Relaxed structures from a DFT study of interstitial O in amorphous In-Ga oxide (In:Ga = 2:1)

They can include metastable forms and reference structures, such as a clean host or a free molecule. Learned potentials proposed many of the starting structures, and made any amorphous part.

A periodic cell (Ga24In48O109, charge -2), relaxed in HSE06:
181
Lattice="13.2038 0 0 0 13.2038 0 0 0 13.2038" pbc="T T T"
O 2.912 7.377 0.009
O 12.083 0.425 0.056
O 11.021 3.002 0.115
In 4.088 5.498 0.063
O 0.022 5.733 0.11
In 2.432 1.46 0.181
O 8.889 0.537 0.29
In 7.707 5.394 0.333
In 5.531 2.481 0.366
O 9.878 5.345 0.571
Ga 4.83 10.768 0.658
O 5.819 4.454 0.766
In 12.385 10.124 0.795
O 3.011 10.3 0.815
In 10.479 12.658 1.028
Ga 12.348 2.006 1.05
O 12.071 8.167 1.149
O 8.289 3.217 1.162
Ga 1.988 11.803 1.167
In 10.246 7.29 1.32
O 3.619 2.69 1.389
Ga 2.903 8.54 1.406
O 6.188 0.881 1.53
O 7.541 9.461 1.926
O 2.716 0.075 2.042
O 6.818 6.502 2.006
In 0.097 6.557 1.967
O 3.82 5.39 2.133
In 10.082 4.009 2.219
O 11.034 10.958 2.181
O 0.632 11.08 2.163
O 5.162 11.187 2.427
O 11.817 0.597 2.494
In 8.032 1.246 2.502
O 11.992 3.093 2.645
O 11.466 5.925 2.599
O 1.469 8.071 2.585
O 8.882 12.547 2.581
Ga 2.834 3.763 2.702
Ga 5.657 5.256 2.773
Ga 7.593 7.867 2.919
O 4.021 8.417 2.857
In 9.066 10.519 2.86
In 4.853 13.154 2.891
O 1.401 5.134 2.993
O 1.476 2.463 3.126
O 9.448 8.051 3.121
O 9.49 2.297 3.506
O 9.001 5.293 3.467
O 6.647 3.958 3.638
In 12.407 12.115 3.572
Ga 2.115 0.895 3.725
In 3.005 6.707 3.735
Ga 11.137 1.641 3.928
In 1.226 9.742 3.963
In 4.947 9.858 4.14
O 6.392 0.768 4.19
O 3.846 3.509 4.264
In 0.213 3.808 4.273
O 4.94 6.111 4.289
In 10.582 6.426 4.436
O 6.794 8.323 4.53
O 3.685 0.447 4.569
O 12.614 10.421 4.625
O 2.973 10.768 4.592
O 0.899 13.143 4.729
O 9.636 10.487 4.845
In 5.656 2.621 4.855
Ga 8.052 4.606 4.905
O 11.972 7.87 4.95
O 11.282 13.194 5.017
O 6.494 11.072 5.104
O 12.32 5.254 5.333
O 12.039 2.475 5.356
Ga 11.165 9.428 5.449
O 2.198 6.082 5.513
O 1.499 8.634 5.644
Ga 6.826 12.808 5.63
Ga 5.666 6.986 5.703
O 4.587 8.529 5.823
O 9.617 5.241 5.917
In 7.849 9.547 5.916
O 8.459 0.392 5.966
O 7.517 3.107 5.965
O 1.442 3.404 6.02
In 3.264 4.37 6.122
O 7.138 5.873 6.108
In 0.326 6.883 6.057
In 2.558 12.232 6.092
In 9.999 12.204 6.349
O 9.627 8.319 6.378
In 12.76 0.72 6.464
Ga 2.999 8.949 6.635
O 4.871 2.904 6.818
In 11.127 4.017 6.776
O 4.678 5.769 7.02
O 11.262 10.405 7.039
Ga 8.381 1.903 7.167
O 5.949 13.189 7.247
O 8.47 11.079 7.267
O 3.204 10.622 7.434
O 0.79 12.324 7.4
O 3.031 0.566 7.456
In 8.775 6.662 7.47
O 10.13 2.354 7.57
Ga 4.673 1.255 7.703
In 6.23 4.492 7.729
O 7.354 8.408 7.68
Ga 0.96 3.533 7.808
O 11.326 12.999 7.862
O 0.345 1.817 8.046
O 13.054 7.318 8.004
O 12.682 4.53 8.088
O 2.646 7.876 8.059
In 9.752 9.54 8.323
O 10.116 5.137 8.386
O 2.562 4.244 8.511
In 12.582 11.25 8.507
O 7.479 3.085 8.583
O 8.343 0.597 8.692
In 3.731 6.277 8.842
In 7.247 11.943 8.783
In 1.553 0.43 9.029
O 7.434 5.811 8.951
O 5.7 10.477 9.083
Ga 3.883 10.678 9.13
In 11.768 6.108 9.23
O 9.968 7.667 9.202
Ga 1.157 7.968 9.195
In 10.449 1.153 9.306
Ga 6.741 8.887 9.354
O 4.877 1.704 9.514
O 0.649 9.733 9.564
O 5.033 4.804 9.728
O 5.254 7.652 9.704
O 11.159 10.342 9.749
O 8.282 10.291 9.756
In 8.857 4.473 9.879
O 3.117 12.296 9.908
In 7.12 1.706 10.064
In 3.547 3.318 10.301
O 0.174 12.365 10.336
O 2.432 6.996 10.404
O 1.85 2.001 10.473
O 12.102 1.541 10.647
O 9.251 2.56 10.611
Ga 6.352 6.158 10.568
O 13.013 7.191 10.597
O 6.537 12.884 10.592
O 3.287 9.856 10.681
O 10.226 12.889 10.806
O 7.549 7.941 10.861
O 12.998 4.357 11.012
O 10.338 5.807 11.019
Ga 9.385 7.481 11.048
In 12.279 9.089 11.033
In 4.514 0.067 11.068
Ga 0.251 2.591 11.24
In 1.633 11.061 11.2
In 9.691 10.89 11.263
O 7.56 4.966 11.493
In 4.096 8.164 11.523
Ga 11.963 13.032 11.515
In 1.225 5.852 11.661
O 2.854 4.516 11.934
O 10.37 8.819 11.852
O 4.081 1.803 12.113
O 6.949 1.818 12.138
O 5.38 6.598 12.127
O 0.486 9.814 12.41
In 11.518 4.871 12.492
In 9.083 2.393 12.644
O 11.297 11.33 12.626
O 8.132 10.983 12.69
O 1.978 12.614 12.733
In 7.156 12.837 12.728
O 5.368 9.318 12.92
O 5.116 12.293 12.889
In 7.392 9.043 12.978
O 0.638 2.423 13.136
O 8.58 7.406 13.196
